Relaxed structures from a DFT study of SiI4 adsorbed on bare Rh(111)

They can include metastable forms and reference structures, such as a clean host or a free molecule. Learned potentials proposed many of the starting structures, and made any amorphous part.

A slab (I4Rh64Si), relaxed in r2SCAN+rVV10 with the first 32 atoms held:
69
Lattice="10.7142 0 0 -5.3571 9.2788 0 0 0 27" pbc="T T F"
Rh 0 1.546 5
Rh 2.679 1.546 5
Rh 5.357 1.546 5
Rh 8.036 1.546 5
Rh -1.339 3.866 5
Rh 1.339 3.866 5
Rh 4.018 3.866 5
Rh 6.696 3.866 5
Rh -2.679 6.186 5
Rh 0 6.186 5
Rh 2.679 6.186 5
Rh 5.357 6.186 5
Rh -4.018 8.506 5
Rh -1.339 8.506 5
Rh 1.339 8.506 5
Rh 4.018 8.506 5
Rh 1.339 0.773 7.187
Rh 4.018 0.773 7.187
Rh 6.696 0.773 7.187
Rh 9.375 0.773 7.187
Rh 0 3.093 7.187
Rh 2.679 3.093 7.187
Rh 5.357 3.093 7.187
Rh 8.036 3.093 7.187
Rh -1.339 5.413 7.187
Rh 1.339 5.413 7.187
Rh 4.018 5.413 7.187
Rh 6.696 5.413 7.187
Rh -2.679 7.732 7.187
Rh 0 7.732 7.187
Rh 2.679 7.732 7.187
Rh 5.357 7.732 7.187
Rh 10.707 0.009 9.333
Rh -1.342 2.332 9.345
Rh 1.337 2.32 9.319
Rh -2.674 4.638 9.343
Rh 2.675 4.645 9.341
Rh 6.696 6.948 9.343
Rh -1.35 6.959 9.329
Rh 4.01 6.954 9.336
Rh -2.673 9.278 9.335
Rh 0 9.278 9.335
Rh 8.028 0.007 9.362
Rh 4.024 2.33 9.357
Rh 6.69 2.321 9.351
Rh -0.018 4.638 9.374
Rh 5.363 4.636 9.354
Rh 1.352 6.953 9.359
Rh 0.03 1.516 11.48
Rh 2.653 1.549 11.479
Rh 5.331 1.549 11.529
Rh 8.059 1.508 11.507
Rh 1.401 3.811 11.533
Rh 4.021 3.838 11.53
Rh 6.669 3.883 11.515
Rh -2.703 6.232 11.479
Rh 2.662 6.216 11.536
Rh 5.397 6.226 11.517
Rh -0.017 6.265 11.506
Rh -4.03 8.516 11.477
Rh -1.39 8.507 11.531
Rh 1.363 8.513 11.543
Rh 4.034 8.527 11.485
Rh -1.329 3.877 11.682
Si 0.218 4.782 13.169
I 7.891 3.011 13.695
I 4.09 5.465 13.668
I -0.061 9.207 13.686
I 0.308 4.955 15.613

A slab (I4Rh64Si), relaxed in r2SCAN+rVV10 with the first 32 atoms held:
69
Lattice="10.7142 0 0 -5.3571 9.2788 0 0 0 27" pbc="T T F"
Rh 0 1.546 5
Rh 2.679 1.546 5
Rh 5.357 1.546 5
Rh 8.036 1.546 5
Rh -1.339 3.866 5
Rh 1.339 3.866 5
Rh 4.018 3.866 5
Rh 6.696 3.866 5
Rh -2.679 6.186 5
Rh 0 6.186 5
Rh 2.679 6.186 5
Rh 5.357 6.186 5
Rh -4.018 8.506 5
Rh -1.339 8.506 5
Rh 1.339 8.506 5
Rh 4.018 8.506 5
Rh 1.339 0.773 7.187
Rh 4.018 0.773 7.187
Rh 6.696 0.773 7.187
Rh 9.375 0.773 7.187
Rh 0 3.093 7.187
Rh 2.679 3.093 7.187
Rh 5.357 3.093 7.187
Rh 8.036 3.093 7.187
Rh -1.339 5.413 7.187
Rh 1.339 5.413 7.187
Rh 4.018 5.413 7.187
Rh 6.696 5.413 7.187
Rh -2.679 7.732 7.187
Rh 0 7.732 7.187
Rh 2.679 7.732 7.187
Rh 5.357 7.732 7.187
Rh 0.003 0 9.339
Rh 2.664 0.006 9.328
Rh 8.045 0.006 9.328
Rh 1.337 2.327 9.344
Rh 4.026 2.317 9.348
Rh 6.691 2.321 9.335
Rh 9.368 2.318 9.341
Rh -0.002 4.63 9.33
Rh 2.677 4.641 9.334
Rh -4.019 6.959 9.335
Rh -1.336 6.957 9.347
Rh 1.339 6.964 9.348
Rh 5.348 0 9.352
Rh 5.354 4.641 9.359
Rh -2.683 4.651 9.353
Rh 4.008 6.954 9.352
Rh 2.665 1.533 11.472
Rh 8.064 1.531 11.54
Rh -0.005 1.552 11.482
Rh 5.332 1.554 11.543
Rh -1.324 3.873 11.473
Rh 1.301 3.853 11.534
Rh 4.01 3.858 11.523
Rh 6.705 3.871 11.512
Rh -2.679 6.174 11.549
Rh -0.019 6.152 11.549
Rh 2.681 6.202 11.545
Rh 5.343 6.199 11.512
Rh -4.032 8.544 11.533
Rh -1.377 8.546 11.548
Rh 1.376 8.514 11.546
Rh 3.994 8.525 11.475
Si -0.015 7.742 13.177
I 6.74 2.347 13.682
I 2.673 4.587 13.685
I 6.647 6.988 13.683
I -0.014 7.744 15.62

A slab (I4Rh64Si), relaxed in r2SCAN+rVV10 with the first 32 atoms held:
69
Lattice="10.7142 0 0 -5.3571 9.2788 0 0 0 27" pbc="T T F"
Rh 0 1.546 5
Rh 2.679 1.546 5
Rh 5.357 1.546 5
Rh 8.036 1.546 5
Rh -1.339 3.866 5
Rh 1.339 3.866 5
Rh 4.018 3.866 5
Rh 6.696 3.866 5
Rh -2.679 6.186 5
Rh 0 6.186 5
Rh 2.679 6.186 5
Rh 5.357 6.186 5
Rh -4.018 8.506 5
Rh -1.339 8.506 5
Rh 1.339 8.506 5
Rh 4.018 8.506 5
Rh 1.339 0.773 7.187
Rh 4.018 0.773 7.187
Rh 6.696 0.773 7.187
Rh 9.375 0.773 7.187
Rh 0 3.093 7.187
Rh 2.679 3.093 7.187
Rh 5.357 3.093 7.187
Rh 8.036 3.093 7.187
Rh -1.339 5.413 7.187
Rh 1.339 5.413 7.187
Rh 4.018 5.413 7.187
Rh 6.696 5.413 7.187
Rh -2.679 7.732 7.187
Rh 0 7.732 7.187
Rh 2.679 7.732 7.187
Rh 5.357 7.732 7.187
Rh -0.001 0.003 9.334
Rh 2.683 0.019 9.34
Rh 8.035 0.012 9.325
Rh 4.018 2.313 9.34
Rh 0.001 4.641 9.34
Rh 2.677 4.638 9.33
Rh 5.356 4.628 9.335
Rh 8.031 4.639 9.337
Rh -4.005 6.961 9.345
Rh -1.336 6.964 9.346
Rh 1.319 6.956 9.345
Rh 4.017 6.972 9.34
Rh 5.353 0.012 9.363
Rh 1.336 2.313 9.355
Rh 6.691 2.296 9.378
Rh 9.365 2.318 9.359
Rh 2.64 1.534 11.522
Rh 0.028 1.56 11.511
Rh 8.017 1.571 11.528
Rh -1.347 3.845 11.5
Rh 1.343 3.883 11.48
Rh 4.023 3.926 11.5
Rh 6.677 3.871 11.484
Rh -2.737 6.204 11.535
Rh 0.037 6.192 11.543
Rh 2.692 6.185 11.476
Rh 5.354 6.188 11.473
Rh -4.014 8.492 11.49
Rh -1.405 8.485 11.538
Rh 1.423 8.457 11.498
Rh 4.041 8.458 11.527
Rh 5.352 1.574 11.74
Si 0.067 8.986 13.175
I 9.437 0.759 13.665
I 3.715 2.625 13.713
I -1.403 5.335 13.659
I 0.209 8.786 15.619

A slab (I4Rh64Si), relaxed in r2SCAN+rVV10 with the first 32 atoms held:
69
Lattice="10.7142 0 0 -5.3571 9.2788 0 0 0 27" pbc="T T F"
Rh 0 1.546 5
Rh 2.679 1.546 5
Rh 5.357 1.546 5
Rh 8.036 1.546 5
Rh -1.339 3.866 5
Rh 1.339 3.866 5
Rh 4.018 3.866 5
Rh 6.696 3.866 5
Rh -2.679 6.186 5
Rh 0 6.186 5
Rh 2.679 6.186 5
Rh 5.357 6.186 5
Rh -4.018 8.506 5
Rh -1.339 8.506 5
Rh 1.339 8.506 5
Rh 4.018 8.506 5
Rh 1.339 0.773 7.187
Rh 4.018 0.773 7.187
Rh 6.696 0.773 7.187
Rh 9.375 0.773 7.187
Rh 0 3.093 7.187
Rh 2.679 3.093 7.187
Rh 5.357 3.093 7.187
Rh 8.036 3.093 7.187
Rh -1.339 5.413 7.187
Rh 1.339 5.413 7.187
Rh 4.018 5.413 7.187
Rh 6.696 5.413 7.187
Rh -2.679 7.732 7.187
Rh 0 7.732 7.187
Rh 2.679 7.732 7.187
Rh 5.357 7.732 7.187
Rh -0.001 0.007 9.343
Rh 2.682 0.002 9.339
Rh 5.355 0.002 9.337
Rh 8.029 0 9.344
Rh 1.328 2.324 9.338
Rh 6.693 2.317 9.325
Rh 9.372 2.315 9.343
Rh 5.355 4.643 9.337
Rh -1.336 6.961 9.335
Rh 4.009 6.962 9.341
Rh 4.022 2.326 9.351
Rh -2.671 4.639 9.363
Rh -0.002 4.646 9.355
Rh 2.673 4.645 9.362
Rh 1.352 6.952 9.36
Rh 6.691 6.95 9.357
Rh 0.019 1.509 11.516
Rh 2.694 1.534 11.482
Rh 5.336 1.561 11.48
Rh 8.003 1.603 11.547
Rh 4.028 3.819 11.522
Rh -1.381 3.869 11.525
Rh 1.36 3.869 11.514
Rh 6.699 3.856 11.491
Rh -2.704 6.181 11.531
Rh 0 6.198 11.544
Rh 2.65 6.19 11.527
Rh 5.386 6.2 11.525
Rh -4.034 8.516 11.477
Rh -1.358 8.543 11.53
Rh 1.285 8.494 11.527
Rh 4.068 8.488 11.545
Si 8.017 0 13.15
I 0.033 3.061 13.661
I 4.054 5.365 13.665
I -1.378 7.022 13.686
I 2.638 9.225 15.596

A slab (I4Rh64Si), relaxed in r2SCAN+rVV10 with the first 32 atoms held:
69
Lattice="10.7142 0 0 -5.3571 9.2788 0 0 0 27" pbc="T T F"
Rh 0 1.546 5
Rh 2.679 1.546 5
Rh 5.357 1.546 5
Rh 8.036 1.546 5
Rh -1.339 3.866 5
Rh 1.339 3.866 5
Rh 4.018 3.866 5
Rh 6.696 3.866 5
Rh -2.679 6.186 5
Rh 0 6.186 5
Rh 2.679 6.186 5
Rh 5.357 6.186 5
Rh -4.018 8.506 5
Rh -1.339 8.506 5
Rh 1.339 8.506 5
Rh 4.018 8.506 5
Rh 1.339 0.773 7.187
Rh 4.018 0.773 7.187
Rh 6.696 0.773 7.187
Rh 9.375 0.773 7.187
Rh 0 3.093 7.187
Rh 2.679 3.093 7.187
Rh 5.357 3.093 7.187
Rh 8.036 3.093 7.187
Rh -1.339 5.413 7.187
Rh 1.339 5.413 7.187
Rh 4.018 5.413 7.187
Rh 6.696 5.413 7.187
Rh -2.679 7.732 7.187
Rh 0 7.732 7.187
Rh 2.679 7.732 7.187
Rh 5.357 7.732 7.187
Rh 0.003 0.01 9.332
Rh 5.354 -0.001 9.332
Rh -1.338 2.321 9.322
Rh 1.343 2.33 9.34
Rh 4.018 2.321 9.346
Rh -2.678 4.645 9.338
Rh 2.667 4.634 9.345
Rh 4.016 6.949 9.344
Rh -4.015 6.953 9.335
Rh 1.347 6.958 9.33
Rh 2.672 9.276 9.335
Rh 2.683 0.006 9.363
Rh 6.687 2.329 9.357
Rh 0.011 4.638 9.371
Rh 5.349 4.638 9.36
Rh -1.354 6.954 9.36
Rh -0.038 1.52 11.478
Rh 2.649 1.511 11.513
Rh 5.378 1.547 11.528
Rh 8.053 1.546 11.475
Rh -1.411 3.814 11.537
Rh 6.684 3.834 11.527
Rh 4.033 3.88 11.511
Rh -2.681 6.219 11.533
Rh 2.682 6.223 11.478
Rh 5.298 6.228 11.523
Rh 0.002 6.266 11.51
Rh -4.046 8.533 11.486
Rh -1.374 8.515 11.534
Rh 1.379 8.499 11.541
Rh 4.018 8.518 11.48
Rh 1.318 3.878 11.692
Si -0.234 4.784 13.176
I 2.8 3.011 13.704
I 6.605 5.46 13.664
I 0.055 9.221 13.686
I -0.321 4.955 15.621

A slab (I4Rh64Si), relaxed in r2SCAN+rVV10 with the first 32 atoms held:
69
Lattice="10.7142 0 0 -5.3571 9.2788 0 0 0 27" pbc="T T F"
Rh 0 1.546 5
Rh 2.679 1.546 5
Rh 5.357 1.546 5
Rh 8.036 1.546 5
Rh -1.339 3.866 5
Rh 1.339 3.866 5
Rh 4.018 3.866 5
Rh 6.696 3.866 5
Rh -2.679 6.186 5
Rh 0 6.186 5
Rh 2.679 6.186 5
Rh 5.357 6.186 5
Rh -4.018 8.506 5
Rh -1.339 8.506 5
Rh 1.339 8.506 5
Rh 4.018 8.506 5
Rh 1.339 0.773 7.187
Rh 4.018 0.773 7.187
Rh 6.696 0.773 7.187
Rh 9.375 0.773 7.187
Rh 0 3.093 7.187
Rh 2.679 3.093 7.187
Rh 5.357 3.093 7.187
Rh 8.036 3.093 7.187
Rh -1.339 5.413 7.187
Rh 1.339 5.413 7.187
Rh 4.018 5.413 7.187
Rh 6.696 5.413 7.187
Rh -2.679 7.732 7.187
Rh 0 7.732 7.187
Rh 2.679 7.732 7.187
Rh 5.357 7.732 7.187
Rh 1.336 2.317 9.338
Rh 4.012 2.306 9.346
Rh 6.697 2.323 9.337
Rh -2.672 4.643 9.344
Rh -0.017 4.637 9.348
Rh 2.671 4.648 9.346
Rh 5.368 4.641 9.344
Rh -4.013 6.978 9.349
Rh -1.343 6.959 9.347
Rh 1.332 6.963 9.338
Rh 4.014 6.961 9.338
Rh -2.68 9.271 9.337
Rh 8.029 -0.001 9.36
Rh -1.338 2.322 9.357
Rh 0.01 9.263 9.35
Rh 5.355 9.277 9.362
Rh 8.017 1.532 11.51
Rh -0.018 1.568 11.515
Rh 2.713 1.583 11.529
Rh 5.329 1.553 11.49
Rh -1.312 3.874 11.526
Rh 1.348 3.885 11.487
Rh 4.011 3.864 11.475
Rh 6.637 3.889 11.532
Rh 0.045 6.146 11.544
Rh 2.691 6.136 11.53
Rh -2.74 6.17 11.545
Rh 5.361 6.17 11.489
Rh -4.035 8.48 11.526
Rh 1.311 8.534 11.527
Rh 4.032 8.505 11.51
Rh -1.335 8.565 11.545
Si -1.339 6.956 13.15
I 1.326 0.839 13.666
I 7.971 3.071 13.661
I 2.718 7.708 13.665
I -1.327 6.961 15.601

A slab (I4Rh64Si), relaxed in r2SCAN+rVV10 with the first 32 atoms held:
69
Lattice="10.7142 0 0 -5.3571 9.2788 0 0 0 27" pbc="T T F"
Rh 0 1.546 5
Rh 2.679 1.546 5
Rh 5.357 1.546 5
Rh 8.036 1.546 5
Rh -1.339 3.866 5
Rh 1.339 3.866 5
Rh 4.018 3.866 5
Rh 6.696 3.866 5
Rh -2.679 6.186 5
Rh 0 6.186 5
Rh 2.679 6.186 5
Rh 5.357 6.186 5
Rh -4.018 8.506 5
Rh -1.339 8.506 5
Rh 1.339 8.506 5
Rh 4.018 8.506 5
Rh 1.339 0.773 7.187
Rh 4.018 0.773 7.187
Rh 6.696 0.773 7.187
Rh 9.375 0.773 7.187
Rh 0 3.093 7.187
Rh 2.679 3.093 7.187
Rh 5.357 3.093 7.187
Rh 8.036 3.093 7.187
Rh -1.339 5.413 7.187
Rh 1.339 5.413 7.187
Rh 4.018 5.413 7.187
Rh 6.696 5.413 7.187
Rh -2.679 7.732 7.187
Rh 0 7.732 7.187
Rh 2.679 7.732 7.187
Rh 5.357 7.732 7.187
Rh 8.033 0.002 9.344
Rh -1.338 2.323 9.333
Rh 1.337 2.322 9.342
Rh 4.005 2.316 9.331
Rh 6.694 2.32 9.331
Rh 5.358 4.646 9.328
Rh -1.34 6.958 9.344
Rh 1.34 6.965 9.335
Rh 4.007 6.964 9.335
Rh 6.682 6.979 9.323
Rh -2.678 9.274 9.334
Rh -2.654 4.636 9.365
Rh -0.008 4.641 9.358
Rh 2.656 4.646 9.371
Rh -0.002 9.258 9.357
Rh 5.354 9.276 9.37
Rh -0.021 1.517 11.478
Rh 2.704 1.559 11.518
Rh 5.368 1.565 11.469
Rh 7.995 1.581 11.482
Rh 1.389 3.859 11.545
Rh 4.03 3.862 11.476
Rh 6.648 3.859 11.495
Rh 2.686 6.14 11.528
Rh -2.781 6.192 11.512
Rh 0.038 6.196 11.531
Rh 5.351 6.165 11.482
Rh -4.045 8.499 11.527
Rh 1.307 8.536 11.525
Rh 4.034 8.517 11.515
Rh -1.331 8.498 11.559
Rh -1.397 3.879 11.719
Si -1.406 5.752 13.199
I 2.729 0.056 13.693
I 0.024 2.834 13.72
I 2.683 7.742 13.658
I -1.431 5.973 15.647

A slab (I4Rh64Si), relaxed in rev-vdW-DF2 with the first 32 atoms held:
69
Lattice="10.7806 0 0 -5.3903 9.3363 0 0 0 27.1674" pbc="T T F"
Rh 0 1.556 5.031
Rh 2.696 1.556 5.031
Rh 5.39 1.556 5.031
Rh 8.086 1.556 5.031
Rh -1.347 3.89 5.031
Rh 1.347 3.89 5.031
Rh 4.043 3.89 5.031
Rh 6.737 3.89 5.031
Rh -2.696 6.224 5.031
Rh 0 6.224 5.031
Rh 2.696 6.224 5.031
Rh 5.39 6.224 5.031
Rh -4.043 8.559 5.031
Rh -1.347 8.559 5.031
Rh 1.347 8.559 5.031
Rh 4.043 8.559 5.031
Rh 1.347 0.778 7.232
Rh 4.043 0.778 7.232
Rh 6.737 0.778 7.232
Rh 9.433 0.778 7.232
Rh 0 3.112 7.232
Rh 2.696 3.112 7.232
Rh 5.39 3.112 7.232
Rh 8.086 3.112 7.232
Rh -1.347 5.447 7.232
Rh 1.347 5.447 7.232
Rh 4.043 5.447 7.232
Rh 6.738 5.447 7.232
Rh -2.696 7.78 7.232
Rh 0 7.78 7.232
Rh 2.696 7.78 7.232
Rh 5.39 7.78 7.232
Rh 8.078 0.002 9.419
Rh 10.777 -0.001 9.42
Rh -1.346 2.337 9.416
Rh 1.344 2.333 9.398
Rh 4.036 2.323 9.403
Rh 6.737 2.338 9.397
Rh -2.69 4.672 9.404
Rh -0.017 4.667 9.407
Rh 2.688 4.678 9.404
Rh 5.4 4.669 9.403
Rh -4.039 7.022 9.408
Rh -1.352 7.004 9.406
Rh 1.341 7.007 9.4
Rh 4.038 7.005 9.399
Rh -2.698 9.331 9.399
Rh 0.009 9.322 9.409
Rh 4.037 3.889 11.547
Rh 8.067 1.541 11.581
Rh -0.018 1.579 11.586
Rh 2.729 1.594 11.599
Rh 5.363 1.564 11.561
Rh -1.319 3.9 11.596
Rh 1.356 3.908 11.559
Rh 6.678 3.914 11.601
Rh -2.757 6.209 11.613
Rh 0.046 6.186 11.612
Rh 2.707 6.175 11.599
Rh 5.393 6.21 11.56
Rh -4.06 8.533 11.596
Rh -1.344 8.62 11.614
Rh 1.319 8.588 11.598
Rh 4.058 8.559 11.581
Si -1.347 7.001 13.235
I 1.338 0.84 13.747
I 8.024 3.094 13.743
I 2.731 7.757 13.746
I -1.337 7.003 15.706

A slab (I4Rh64Si), relaxed in vdW-DF2 with the first 32 atoms held:
69
Lattice="11.1738 0 0 -5.5869 9.6768 0 0 0 28.1583" pbc="T T F"
Rh 0 1.612 5.215
Rh 2.794 1.612 5.215
Rh 5.587 1.612 5.215
Rh 8.381 1.612 5.215
Rh -1.396 4.032 5.215
Rh 1.396 4.032 5.215
Rh 4.19 4.032 5.215
Rh 6.983 4.032 5.215
Rh -2.794 6.451 5.215
Rh 0 6.451 5.215
Rh 2.794 6.451 5.215
Rh 5.587 6.451 5.215
Rh -4.19 8.871 5.215
Rh -1.396 8.871 5.215
Rh 1.396 8.871 5.215
Rh 4.19 8.871 5.215
Rh 1.396 0.806 7.495
Rh 4.19 0.806 7.495
Rh 6.983 0.806 7.495
Rh 9.777 0.806 7.495
Rh 0 3.226 7.495
Rh 2.794 3.226 7.495
Rh 5.587 3.226 7.495
Rh 8.381 3.226 7.495
Rh -1.396 5.645 7.495
Rh 1.396 5.645 7.495
Rh 4.19 5.645 7.495
Rh 6.983 5.645 7.495
Rh -2.794 8.064 7.495
Rh 0 8.064 7.495
Rh 2.794 8.064 7.495
Rh 5.587 8.064 7.495
Rh 1.393 2.419 9.735
Rh 4.176 2.404 9.747
Rh 6.983 2.424 9.735
Rh -2.788 4.842 9.741
Rh -0.025 4.837 9.749
Rh 5.603 4.835 9.746
Rh 2.785 4.856 9.749
Rh -4.186 7.285 9.747
Rh -1.403 7.26 9.748
Rh 1.388 7.262 9.737
Rh 4.184 7.261 9.736
Rh -2.796 9.671 9.734
Rh 8.373 0.006 9.762
Rh -1.392 2.419 9.759
Rh 0.015 9.658 9.751
Rh 5.579 9.675 9.764
Rh -0.019 1.64 12.005
Rh 5.554 1.619 11.977
Rh 8.359 1.597 11.998
Rh 2.835 1.655 12.029
Rh -1.366 4.04 12.011
Rh 4.183 4.032 11.965
Rh 1.404 4.055 11.974
Rh 6.916 4.06 12.033
Rh -2.866 6.434 12.046
Rh 2.806 6.396 12.029
Rh 5.594 6.435 11.975
Rh -4.212 8.844 12.011
Rh 1.368 8.904 12.015
Rh 4.206 8.871 11.997
Rh 0.053 6.406 12.053
Rh -1.393 8.942 12.051
Si -1.401 7.256 13.663
I 1.369 0.908 14.299
I 8.285 3.183 14.296
I 2.86 8.04 14.299
I -1.409 7.259 16.189
